Relaxed structures from a DFT study of interstitial O near the interface of HfO2/SiO2 on Si(001)

They can include metastable forms and reference structures, such as a clean host or a free molecule. Learned potentials proposed many of the starting structures, and made any amorphous part.

A periodic cell (H4Hf33O131Si122, charge -2), relaxed in r2SCAN:
290
Lattice="10.8885 0 0 0 10.8885 0 1.0762 -0.3654 37.9438" pbc="T T T"
O 2.871 2.742 0.097
O 8.337 8.12 0.151
Si 9.477 9.281 0.248
Si 4.049 3.869 0.273
Si 1.613 1.746 0.412
Si 2.023 7.064 0.369
Si 4.121 9.397 0.401
Si 7.218 6.986 0.487
Si 7.527 1.809 0.56
Si 9.199 3.588 0.59
Si 0.263 8.166 1.527
Si 2.848 0.064 1.599
Si 5.693 2.798 1.637
Si 8.505 0.034 1.701
Si 3.049 5.479 1.708
Si 5.653 8.213 1.73
Si 0.124 2.783 1.841
Si 8.331 5.4 1.779
Si 4.291 1.396 2.962
Si 9.808 6.811 2.98
Si 1.55 9.548 2.988
Si 7.055 9.591 3.034
Si 6.948 4.121 3.144
Si 1.581 4.176 3.062
Si 4.365 6.82 3.118
Si 9.806 1.311 3.182
Si 8.428 8.181 4.349
Si 5.653 0.051 4.368
Si 8.37 2.724 4.428
Si 2.95 2.756 4.365
Si 0.237 5.512 4.43
Si 2.933 8.206 4.376
Si 0.28 -0.033 4.484
Si 5.67 5.485 4.523
Si 4.312 9.564 5.748
Si 1.633 1.39 5.78
Si 7.003 1.384 5.774
Si 4.274 4.099 5.794
Si 9.755 4.111 5.766
Si 1.589 6.866 5.778
Si 7.089 6.854 5.788
Si 9.755 9.513 5.782
Si 8.384 0.014 7.103
Si 0.237 2.748 7.121
Si 5.66 2.75 7.137
Si 2.935 5.492 7.129
Si 5.698 8.215 7.116
Si 2.979 0.036 7.152
Si 8.417 5.471 7.16
Si 0.226 8.182 7.16
Si 4.338 1.397 8.525
Si 9.736 1.379 8.46
Si 1.583 4.134 8.487
Si 7.019 4.109 8.498
Si 4.333 6.844 8.464
Si 9.765 6.832 8.54
Si 1.594 9.553 8.493
Si 7.052 9.567 8.502
Si 11.081 0.009 9.823
Si 8.368 2.721 9.842
Si 2.972 2.803 9.838
Si 2.993 8.207 9.833
Si 5.716 0.035 9.876
Si 5.669 5.488 9.852
Si 11.128 5.465 9.883
Si 8.39 8.206 9.889
Si 1.596 1.386 11.089
Si 9.696 4.107 11.183
Si 1.642 6.849 11.192
Si 7.009 6.844 11.234
Si 4.36 9.563 11.217
Si 7.043 1.379 11.29
Si 4.347 4.13 11.257
Si 9.764 9.548 11.273
Si 11.088 2.695 12.423
Si 3.023 0.143 12.452
Si 5.644 2.722 12.645
Si 2.983 5.522 12.604
Si 8.412 5.53 12.57
Si 11.156 8.149 12.57
Si 8.371 -0.019 12.692
Si 5.682 8.207 12.655
Si 1.507 4.096 13.74
Si 1.707 9.617 13.74
Si 9.806 1.37 13.922
Si 7.026 4.141 13.933
Si 9.656 6.992 13.936
Si 4.373 1.278 14.007
Si 4.256 6.928 14.077
Si 7.006 9.534 14.142
Si 2.659 2.528 15.012
Si 10.866 5.311 15.012
Si 0.578 0.206 15.136
Si 8.723 3.039 15.144
Si 5.878 5.718 15.287
Si 3.264 8.775 15.285
O 1.596 1.405 15.589
O 9.814 4.168 15.659
O 7.156 6.612 15.787
Si 5.297 9.998 15.755
H 0.786 5.878 16.124
Si 7.467 8.192 16.063
O 3.045 3.351 16.386
O 8.14 2.279 16.484
O 11.168 10.302 16.56
H 5.155 0.235 16.716
O 5.139 5.302 16.696
O 2.36 8.574 16.7
O 6.128 8.85 16.766
O 8.684 8.171 17.172
Si 1.203 9.366 17.519
Si 2.564 3.405 17.913
Si 7.861 2.72 18
O 9.982 5.962 18.024
O 6.436 3.485 18.055
O 1.045 4.014 18.076
Si 5.288 4.621 18.129
Si 9.686 7.54 18.254
O 11.095 8.327 18.269
O 2.638 1.92 18.542
O 9.208 3.498 18.514
O 3.789 4.22 18.645
Si 10.477 4.533 18.619
O 1.924 10.257 18.685
O 7.568 1.441 18.93
O 5.906 5.587 19.298
Si 2.039 0.77 19.473
O 8.971 7.699 19.745
O 11.428 1.294 19.874
O 6.699 10.064 20.003
Si 7.555 0.544 20.249
O 10.7 4.761 20.213
O 9.13 0.229 20.544
O 2.908 0.604 20.836
Si 6.361 5.18 20.794
Si 10.408 1.036 21.067
O 7.812 4.543 21.101
Si 9.171 7.981 21.311
Hf 5.996 8.77 21.272
O 5.262 4.148 21.441
O 6.356 6.638 21.533
O 7.044 1.248 21.613
O 3.229 5.76 21.675
O 10.305 8.974 21.702
Hf 9.708 4.467 21.807
O 10.038 2.418 21.92
O 4.147 8.226 21.921
O 7.809 8.538 22.116
O 2.81 3.153 22.156
Si 3.863 4.361 22.184
O 9.329 6.573 22.171
O 1.538 7.716 22.154
O 11.121 0.305 22.334
Si 2.996 7.186 22.382
O 5.424 10.24 22.556
Hf 3.104 1.043 22.738
O 11.268 4.81 23.154
Hf 0.7 9.251 23.152
O 2.601 9.967 23.283
Hf 7.542 6.605 23.354
Hf 6.563 0.844 23.492
O 4.868 1.926 23.55
O 1.592 1.826 23.765
O 6.436 4.972 23.84
O 3.822 4.579 23.851
Hf 10.431 1.551 23.953
O 8.398 1.963 24.006
O 8.831 4.846 23.987
O 3.316 7.192 24.058
O 5.852 7.581 24.084
Hf 4.44 9.185 24.114
Hf 1.826 3.835 24.181
Hf 10.4 6.04 24.72
O 11.444 7.837 24.674
O 10.631 10.611 24.735
O 8.696 7.446 24.802
O 6.208 10.139 24.879
Hf 7.483 3.586 25.02
Hf 5.01 5.9 25.002
O 3.706 0.323 25.083
O 10.979 3.067 25.269
O 6.549 1.664 25.521
O 1.349 5.484 25.468
Hf 4.507 2.183 25.688
O 2.695 3.022 25.918
O 5.564 3.996 25.964
Hf 2.135 7.315 26.015
O 3.696 8.762 26.027
O 6.677 6.264 26.339
O 3.729 6.011 26.52
O 8.591 9.771 26.519
O 9.776 6 26.609
Hf 6.802 -0.239 26.734
Hf 8.278 7.584 26.786
Hf 10.509 10.419 26.79
O 1.445 0.772 26.864
O 7.977 3.749 26.914
O 1.266 9.12 26.876
Hf 3.016 10.469 26.905
O 9.912 1.448 27.041
Hf 0.928 2.712 27.16
O 4.678 0.915 27.359
O 6.481 8.825 27.555
Hf 6.492 4.912 27.901
O 9.956 7.949 28.023
O 1.924 6.904 28.078
O 7.249 1.135 28.18
O 10.373 3.911 28.203
O 2.217 3.799 28.331
Hf 8.861 2.492 28.377
O 4.877 3.703 28.507
Hf 3.369 5.473 28.507
O 8.011 6.165 28.557
Hf 9.944 5.854 28.742
O 5.208 6.407 28.852
O 2.76 9.713 28.877
O 10.604 10.335 28.877
Hf 11.707 8.511 28.978
Hf 5.577 1.881 29.192
O 0.91 1.869 29.357
O 7.284 3.464 29.405
Hf 5.75 8.342 29.384
O 5.394 10.497 29.665
O 3.708 1.509 29.896
O 11.051 6.935 30.113
Hf 2.343 2.975 30.203
O 9.261 1.876 30.274
O 2.879 5.121 30.391
O 7.366 8.214 30.364
Hf 3.589 10.368 30.525
Hf 10.884 0.49 30.586
O 9.525 4.659 30.74
O 4.395 8.479 30.893
O 0.904 9.361 30.888
O 5.836 2.499 31.235
Hf 7.912 3.242 31.393
O 1.929 0.854 31.608
O 1.041 3.681 31.662
Si 7.698 8.405 31.933
Si 10.562 4.499 31.959
O 3.491 3.382 32.07
O 7.058 4.93 32.068
Hf 11.152 7.865 32.139
O 9.158 7.841 32.191
O 9.867 0.095 32.279
O 2.381 7.21 32.257
O 7.451 9.951 32.312
Si 4.82 2.596 32.511
Hf 2.497 5.182 32.468
O 7.792 1.705 32.623
O 11.222 5.81 32.621
O 3.193 9.835 32.701
O 6.49 7.589 32.751
Si 8.394 0.247 32.925
O 4.244 1.111 32.874
O 4.714 5.944 32.944
Si 2.73 0.473 32.996
Hf 4.043 7.951 32.956
O 9.742 3.591 33.063
Si 6.365 5.937 33.091
O 5.435 3.311 33.839
O 11.181 8.725 33.919
O 1.911 0.778 34.316
O 2.429 5.207 34.425
O 8.246 0.068 34.545
O 7.179 5.837 34.5
Si 9.969 3.44 34.728
O 3.401 7.625 34.809
O 11.497 2.884 35.051
O 8.769 2.513 35.243
O 9.247 7.471 35.219
O 3.475 2.546 35.303
O 9.626 4.919 35.269
Si 1.946 1.96 35.443
Si 5.103 2.802 35.374
Si 2.431 6.462 35.447
Si 10.742 8.148 35.357
O 6.184 1.569 35.514
Si 8.475 6.067 35.472
Si 7.797 1.243 35.564
O 11.807 6.984 35.711
O 5.438 3.821 36.598
O 10.805 9.237 36.583
O 1.863 1.276 36.902
O 2.862 5.902 36.904
O 7.858 6.007 36.967
O 8.155 0.786 37.055
H 5.842 9.601 37.127
H 10.749 3.636 37.195
O 4.121 7.893 37.851

A periodic cell (H4Hf33O131Si122, charge +1, net moment 1 μB), relaxed in r2SCAN:
290
Lattice="10.8885 0 0 0 10.8885 0 1.0762 -0.3654 37.9438" pbc="T T T"
O 2.866 2.741 0.153
O 8.335 8.119 0.205
Si 9.477 9.275 0.23
Si 4.047 3.864 0.255
Si 2.026 7.05 0.338
Si 1.603 1.74 0.393
Si 4.128 9.393 0.379
Si 7.53 1.804 0.53
Si 7.217 6.973 0.469
Si 9.207 3.586 0.568
Si 0.267 8.153 1.518
Si 2.849 0.055 1.586
Si 5.697 2.788 1.63
Si 8.503 0.03 1.694
Si 3.048 5.471 1.704
Si 5.652 8.204 1.722
Si 0.115 2.773 1.839
Si 8.334 5.386 1.773
Si 4.294 1.383 2.941
Si 1.583 4.162 3.042
Si 9.813 6.797 2.959
Si 1.552 9.536 2.967
Si 7.057 9.579 3.017
Si 6.95 4.108 3.131
Si 4.363 6.812 3.102
Si 9.801 1.301 3.172
Si 8.434 8.169 4.339
Si 5.652 0.036 4.362
Si 2.954 2.741 4.354
Si 8.368 2.713 4.427
Si 0.235 5.494 4.42
Si 2.932 8.197 4.369
Si 5.669 5.472 4.511
Si 0.279 10.838 4.47
Si 4.309 9.55 5.736
Si 1.63 1.372 5.757
Si 7 1.369 5.762
Si 4.277 4.084 5.774
Si 9.757 4.095 5.751
Si 1.59 6.848 5.758
Si 7.093 6.837 5.766
Si 9.757 9.5 5.768
Si 2.973 0.023 7.144
Si 8.383 -0.002 7.095
Si 0.239 2.725 7.107
Si 5.657 2.737 7.129
Si 2.938 5.474 7.114
Si 8.416 5.451 7.148
Si 0.225 8.162 7.145
Si 5.704 8.197 7.099
Si 9.737 1.363 8.449
Si 4.35 6.811 8.441
Si 4.335 1.382 8.509
Si 1.588 4.108 8.458
Si 7.023 4.088 8.486
Si 9.762 6.813 8.518
Si 1.589 9.531 8.475
Si 7.047 9.55 8.483
Si 11.063 -0.023 9.815
Si 8.37 2.701 9.842
Si 2.973 2.786 9.829
Si 11.128 5.436 9.849
Si 3.022 8.191 9.796
Si 5.715 0.028 9.861
Si 5.677 5.459 9.858
Si 8.379 8.179 9.869
Si 1.571 1.376 11.05
Si 1.688 6.798 11.111
Si 9.704 4.094 11.168
Si 6.997 6.841 11.234
Si 4.372 9.544 11.19
Si 7.053 1.346 11.286
Si 4.349 4.103 11.26
Si 9.714 9.531 11.258
Si 2.971 0.093 12.401
Si 11.064 2.65 12.41
Si 11.233 8.154 12.426
Si 2.999 5.515 12.593
Si 8.361 5.467 12.563
Si 8.324 -0.061 12.732
Si 5.704 2.729 12.656
Si 5.673 8.202 12.662
Si 1.566 4.013 13.665
Si 1.661 9.598 13.715
Si 9.959 6.739 13.757
Si 4.268 1.343 13.923
Si 9.78 1.339 13.908
Si 7.029 4.134 14.019
Si 4.244 6.935 14.066
Si 6.896 9.556 14.225
O 9.378 7.855 14.819
Si 11.008 5.131 15.049
Si 0.536 0.184 15.139
Si 2.615 2.522 15.067
Si 8.735 2.979 15.198
Si 5.865 5.779 15.318
Si 3.22 8.782 15.253
Si 4.998 10.46 15.278
O 1.57 1.373 15.576
O 9.865 4.088 15.657
O 7.122 6.745 15.703
Si 8.052 8.073 15.715
H 0.859 5.805 16.137
O 2.996 3.37 16.395
O 8.168 2.209 16.516
O 11.136 10.27 16.533
H 5.298 0.011 16.671
O 5.131 5.442 16.727
O 2.387 8.644 16.687
O 8.598 8.222 17.242
Si 1.194 9.39 17.539
O 6.428 3.538 17.881
Si 7.833 2.738 18.018
Si 2.537 3.437 17.953
O 9.954 5.99 17.977
O 1.02 4.055 18.073
Si 5.295 4.664 18.134
O 11.09 8.323 18.234
Si 9.662 7.561 18.294
O 2.622 1.946 18.547
O 9.18 3.535 18.483
O 3.79 4.257 18.614
Si 10.445 4.573 18.645
O 1.907 10.306 18.663
O 7.453 1.515 18.974
O 5.944 5.577 19.3
Si 2.027 0.802 19.51
O 8.96 7.716 19.759
O 11.417 1.322 19.881
O 6.666 10.081 20
O 10.668 4.818 20.214
Si 7.52 0.563 20.271
O 9.115 0.277 20.469
O 2.907 0.613 20.844
Si 6.374 5.205 20.825
Si 10.378 1.064 21.068
O 7.817 4.55 21.096
Si 9.169 8.012 21.333
Hf 5.986 8.813 21.333
O 5.26 4.177 21.438
O 6.377 6.677 21.525
O 7.047 1.241 21.649
O 3.223 5.776 21.667
O 10.325 8.999 21.652
Hf 9.7 4.491 21.847
O 10.017 2.448 21.907
O 4.134 8.24 21.883
O 1.53 7.731 22.149
O 7.822 8.59 22.137
O 2.827 3.16 22.153
Si 3.861 4.384 22.192
O 9.319 6.603 22.176
O 11.065 0.32 22.335
Si 2.99 7.205 22.375
O 5.372 10.292 22.582
Hf 3.125 1.057 22.766
O 11.274 4.829 23.154
Hf 0.69 9.264 23.15
O 2.583 9.983 23.282
Hf 7.544 6.645 23.38
Hf 6.558 0.861 23.539
O 4.873 1.963 23.584
O 1.588 1.834 23.749
O 6.44 5.007 23.832
O 3.815 4.61 23.851
Hf 10.424 1.561 23.966
O 8.393 1.983 24.014
O 8.836 4.864 23.976
O 3.317 7.223 24.05
O 5.845 7.62 24.066
Hf 4.416 9.213 24.142
Hf 1.827 3.846 24.186
Hf 10.404 6.053 24.736
O 11.443 7.848 24.669
O 10.628 10.622 24.738
O 8.705 7.466 24.815
O 6.205 10.155 24.894
Hf 7.48 3.609 25.024
Hf 5.008 5.925 24.998
O 3.701 0.337 25.078
O 10.982 3.084 25.266
O 6.555 1.679 25.546
O 1.353 5.495 25.472
Hf 4.514 2.203 25.723
O 2.696 3.029 25.912
O 5.561 4.015 25.946
Hf 2.131 7.328 26.018
O 3.692 8.779 26.041
O 6.679 6.274 26.329
O 3.73 6.029 26.517
O 8.588 9.78 26.529
O 9.775 6.005 26.618
Hf 6.805 -0.238 26.758
Hf 8.276 7.594 26.802
Hf 10.505 10.433 26.794
O 1.44 0.786 26.861
O 7.973 3.76 26.916
O 1.259 9.13 26.878
Hf 3.003 10.483 26.917
O 9.907 1.464 27.037
Hf 0.92 2.725 27.164
O 4.669 0.908 27.365
O 6.479 8.823 27.561
Hf 6.488 4.921 27.899
O 9.95 7.951 28.036
O 1.918 6.909 28.079
O 7.246 1.138 28.193
O 10.369 3.918 28.21
O 2.218 3.8 28.33
Hf 8.856 2.5 28.381
O 4.88 3.681 28.475
Hf 3.358 5.481 28.5
O 8.004 6.173 28.557
Hf 9.937 5.859 28.752
O 5.202 6.399 28.852
O 2.752 9.72 28.875
O 10.6 10.343 28.878
Hf 11.702 8.519 28.98
Hf 5.576 1.885 29.201
O 0.906 1.873 29.358
O 7.278 3.472 29.409
Hf 5.75 8.335 29.391
O 5.388 10.485 29.661
O 3.71 1.509 29.909
O 11.049 6.941 30.123
Hf 2.341 2.973 30.203
O 9.255 1.883 30.28
O 2.885 5.122 30.39
O 7.366 8.208 30.372
Hf 3.587 10.365 30.523
Hf 10.88 0.496 30.587
O 9.518 4.665 30.747
O 4.39 8.473 30.897
O 0.903 9.367 30.889
O 5.837 2.496 31.241
Hf 7.909 3.244 31.392
O 1.926 0.861 31.614
O 1.04 3.691 31.66
Si 7.693 8.411 31.939
Si 10.561 4.506 31.96
O 3.488 3.385 32.075
O 7.057 4.93 32.078
Hf 11.145 7.867 32.126
O 9.153 7.852 32.214
O 9.865 0.095 32.283
O 2.377 7.215 32.263
O 7.44 9.959 32.312
Si 4.815 2.598 32.509
Hf 2.495 5.188 32.454
O 7.793 1.716 32.646
O 11.216 5.816 32.629
O 3.195 9.839 32.706
O 6.485 7.594 32.76
Si 8.391 0.25 32.918
O 4.241 1.122 32.902
Hf 4.042 7.955 32.95
Si 2.729 0.475 32.995
O 4.709 5.945 32.951
O 9.747 3.592 33.07
Si 6.358 5.942 33.089
O 5.431 3.315 33.842
O 11.195 8.717 33.926
O 1.912 0.778 34.323
O 2.415 5.195 34.425
O 8.248 0.062 34.546
O 7.173 5.839 34.506
Si 9.97 3.44 34.721
O 3.402 7.622 34.822
O 11.494 2.887 35.076
O 9.25 7.469 35.249
O 3.476 2.544 35.343
O 8.781 2.512 35.272
O 9.627 4.913 35.288
Si 10.75 8.137 35.348
Si 1.944 1.963 35.432
Si 5.103 2.799 35.361
Si 2.429 6.456 35.428
Si 7.8 1.242 35.546
O 6.187 1.574 35.533
Si 8.476 6.061 35.457
O 11.815 6.987 35.753
O 5.434 3.814 36.605
O 10.798 9.233 36.588
O 1.854 1.278 36.907
O 2.869 5.882 36.896
O 7.859 5.999 36.967
O 8.147 0.773 37.052
H 5.854 9.597 37.114
H 10.791 3.659 37.199
O 4.124 7.886 37.866

A periodic cell (H4Hf33O131Si122, charge -1, net moment 1 μB), relaxed in r2SCAN:
290
Lattice="10.8885 0 0 0 10.8885 0 1.0762 -0.3654 37.9438" pbc="T T T"
O 2.865 2.744 0.111
O 8.33 8.124 0.163
Si 9.472 9.282 0.245
Si 4.044 3.869 0.271
Si 1.605 1.747 0.409
Si 2.018 7.064 0.365
Si 4.116 9.399 0.397
Si 7.213 6.986 0.482
Si 7.523 1.811 0.556
Si 9.195 3.592 0.585
Si 0.257 8.165 1.524
Si 2.842 0.065 1.595
Si 5.688 2.798 1.634
Si 8.5 0.035 1.698
Si 3.045 5.479 1.705
Si 5.647 8.213 1.726
Si 0.116 2.784 1.839
Si 8.325 5.4 1.777
Si 4.286 1.396 2.958
Si 9.801 6.811 2.977
Si 1.545 9.547 2.983
Si 7.049 9.591 3.03
Si 6.942 4.12 3.141
Si 1.576 4.177 3.057
Si 4.359 6.82 3.114
Si 9.8 1.312 3.179
Si 8.422 8.183 4.348
Si 5.646 0.049 4.365
Si 8.364 2.724 4.425
Si 2.944 2.757 4.36
Si 0.23 5.511 4.425
Si 2.928 8.207 4.372
Si 0.274 -0.033 4.479
Si 5.663 5.484 4.519
Si 4.304 9.564 5.744
Si 1.625 1.391 5.774
Si 6.995 1.383 5.769
Si 4.266 4.099 5.788
Si 9.749 4.112 5.76
Si 1.582 6.866 5.772
Si 7.08 6.855 5.785
Si 9.749 9.515 5.777
Si 2.973 0.039 7.145
Si 8.378 0.014 7.097
Si 0.23 2.749 7.116
Si 5.65 2.75 7.129
Si 2.927 5.492 7.122
Si 5.687 8.214 7.113
Si 8.411 5.471 7.152
Si 0.219 8.182 7.153
Si 4.33 1.397 8.52
Si 9.732 1.379 8.456
Si 1.578 4.132 8.481
Si 7.011 4.108 8.487
Si 4.32 6.839 8.464
Si 9.76 6.829 8.532
Si 1.589 9.554 8.484
Si 7.047 9.565 8.494
Si 11.083 0.013 9.814
Si 8.36 2.722 9.832
Si 2.967 2.803 9.834
Si 5.658 5.479 9.845
Si 2.982 8.207 9.831
Si 5.71 0.035 9.864
Si 11.12 5.465 9.878
Si 8.385 8.2 9.88
Si 1.588 1.394 11.087
Si 9.693 4.103 11.175
Si 1.631 6.843 11.192
Si 6.992 6.843 11.22
Si 4.354 9.565 11.203
Si 7.032 1.383 11.276
Si 4.337 4.129 11.258
Si 9.754 9.558 11.252
Si 3.019 0.14 12.445
Si 11.08 2.694 12.427
Si 5.639 2.714 12.648
Si 2.984 5.531 12.605
Si 8.359 5.492 12.557
Si 5.673 8.207 12.64
Si 11.163 8.186 12.561
Si 8.373 -0.005 12.668
Si 1.526 4.085 13.728
Si 1.718 9.625 13.757
Si 9.808 1.36 13.921
Si 9.724 6.886 13.865
Si 4.372 1.26 14.01
Si 7.013 4.114 13.966
Si 4.261 6.931 14.073
Si 7.029 9.528 14.098
Si 2.664 2.515 15.037
Si 0.574 0.204 15.148
Si 10.891 5.265 15.057
Si 8.725 3.007 15.162
Si 5.875 5.724 15.291
Si 3.276 8.77 15.294
O 1.581 1.411 15.601
O 9.823 4.137 15.668
O 7.179 6.614 15.736
Si 5.318 9.998 15.744
Si 7.488 8.185 16.055
H 0.795 5.864 16.155
O 3.047 3.353 16.393
O 8.167 2.236 16.5
O 11.167 10.288 16.559
H 5.19 0.234 16.706
O 5.129 5.367 16.708
O 2.373 8.581 16.704
O 6.155 8.853 16.742
O 8.714 8.151 17.142
Si 1.21 9.366 17.53
Si 2.572 3.405 17.929
Si 7.861 2.724 18.004
O 6.455 3.523 17.97
O 9.991 5.952 18.021
O 1.052 4.015 18.08
Si 5.299 4.642 18.124
Si 9.696 7.53 18.259
O 11.107 8.315 18.265
O 2.649 1.919 18.549
O 9.214 3.493 18.513
O 3.805 4.223 18.64
Si 10.483 4.527 18.637
O 1.926 10.265 18.684
O 7.51 1.479 18.956
O 5.925 5.583 19.3
Si 2.044 0.774 19.489
O 8.967 7.703 19.733
O 11.436 1.302 19.881
O 6.689 10.074 20.006
O 10.706 4.762 20.222
Si 7.543 0.555 20.259
O 9.128 0.251 20.508
O 2.914 0.601 20.846
Si 6.369 5.186 20.805
Si 10.403 1.044 21.066
O 7.818 4.543 21.1
Si 9.172 7.987 21.304
Hf 5.995 8.784 21.29
O 5.267 4.155 21.443
O 6.364 6.65 21.531
O 7.051 1.242 21.634
O 3.233 5.763 21.672
O 10.317 8.976 21.672
Hf 9.709 4.471 21.823
O 10.034 2.424 21.92
O 4.146 8.23 21.916
O 7.818 8.554 22.114
O 2.821 3.152 22.159
Si 3.868 4.366 22.188
O 9.326 6.581 22.161
O 1.539 7.716 22.152
O 11.099 0.304 22.335
Si 2.997 7.189 22.38
O 5.407 10.257 22.567
Hf 3.116 1.043 22.752
Hf 0.696 9.25 23.146
O 11.274 4.815 23.157
O 2.594 9.968 23.287
Hf 7.549 6.617 23.359
Hf 6.562 0.847 23.513
O 4.872 1.938 23.568
O 1.592 1.825 23.758
O 6.443 4.983 23.838
O 3.823 4.589 23.852
Hf 10.431 1.549 23.958
O 8.399 1.967 24.013
O 8.838 4.851 23.982
O 3.32 7.199 24.057
O 5.855 7.592 24.079
Hf 4.435 9.188 24.121
Hf 1.83 3.836 24.182
Hf 10.406 6.041 24.728
O 11.447 7.836 24.671
O 10.63 10.609 24.736
O 8.703 7.449 24.806
O 6.209 10.143 24.887
Hf 7.488 3.593 25.022
Hf 5.015 5.906 25
O 3.706 0.327 25.081
O 10.984 3.069 25.268
O 6.556 1.666 25.534
O 1.355 5.483 25.472
Hf 4.516 2.187 25.707
O 2.701 3.018 25.914
O 5.567 3.999 25.955
Hf 2.138 7.316 26.015
O 3.698 8.767 26.031
O 6.682 6.264 26.338
O 3.735 6.015 26.519
O 8.592 9.77 26.524
O 9.777 5.998 26.614
Hf 6.81 -0.242 26.745
Hf 8.281 7.582 26.791
Hf 10.511 10.421 26.792
O 1.445 0.774 26.86
O 7.979 3.751 26.916
O 1.267 9.12 26.876
Hf 3.012 10.47 26.908
O 9.912 1.45 27.04
Hf 0.928 2.714 27.163
O 4.674 0.904 27.361
O 6.475 8.826 27.557
Hf 6.494 4.912 27.903
O 9.957 7.946 28.027
O 1.928 6.904 28.078
O 7.25 1.134 28.187
O 10.375 3.911 28.205
O 2.222 3.796 28.329
Hf 8.863 2.492 28.381
O 4.885 3.685 28.489
Hf 3.367 5.474 28.505
O 8.011 6.166 28.558
Hf 9.944 5.853 28.75
O 5.209 6.399 28.853
O 2.762 9.715 28.875
O 10.606 10.335 28.877
Hf 11.709 8.511 28.98
Hf 5.58 1.878 29.204
O 0.912 1.868 29.355
O 7.286 3.465 29.409
Hf 5.749 8.338 29.389
O 5.394 10.493 29.669
O 3.711 1.508 29.901
O 11.056 6.935 30.116
Hf 2.343 2.973 30.205
O 9.264 1.877 30.276
O 2.885 5.117 30.39
O 7.367 8.212 30.365
Hf 3.589 10.366 30.527
Hf 10.886 0.49 30.588
O 9.526 4.662 30.74
O 4.392 8.476 30.893
O 0.908 9.361 30.887
O 5.838 2.498 31.239
Hf 7.914 3.243 31.397
O 1.929 0.855 31.609
O 1.041 3.684 31.661
Si 7.698 8.405 31.935
Si 10.563 4.502 31.96
O 3.491 3.381 32.072
O 7.058 4.929 32.071
Hf 11.153 7.865 32.139
O 9.159 7.841 32.194
O 9.868 0.093 32.28
O 2.382 7.21 32.259
O 7.451 9.951 32.313
Si 4.819 2.596 32.514
Hf 2.5 5.183 32.467
O 7.794 1.705 32.627
O 11.222 5.812 32.623
O 3.193 9.836 32.702
O 6.489 7.589 32.751
Si 8.395 0.246 32.925
O 4.245 1.112 32.881
O 4.713 5.943 32.946
Si 2.73 0.473 32.997
Hf 4.043 7.952 32.958
O 9.742 3.593 33.062
Si 6.363 5.937 33.091
O 5.434 3.312 33.842
O 11.184 8.725 33.922
O 1.91 0.778 34.317
O 2.425 5.205 34.426
O 8.247 0.067 34.547
O 7.177 5.837 34.501
Si 9.968 3.441 34.726
O 3.401 7.624 34.813
O 11.495 2.885 35.056
O 8.77 2.515 35.248
O 9.246 7.472 35.225
O 3.474 2.545 35.313
O 9.626 4.919 35.272
Si 1.944 1.961 35.441
Si 5.102 2.801 35.374
Si 2.429 6.46 35.445
Si 10.742 8.147 35.356
O 6.184 1.57 35.519
Si 8.475 6.066 35.469
Si 7.798 1.244 35.561
O 11.808 6.986 35.72
O 5.435 3.819 36.602
O 10.801 9.237 36.586
O 1.858 1.278 36.904
O 2.861 5.899 36.904
O 7.857 6.006 36.966
O 8.153 0.787 37.055
H 5.839 9.603 37.126
H 10.753 3.644 37.196
O 4.113 7.896 37.855
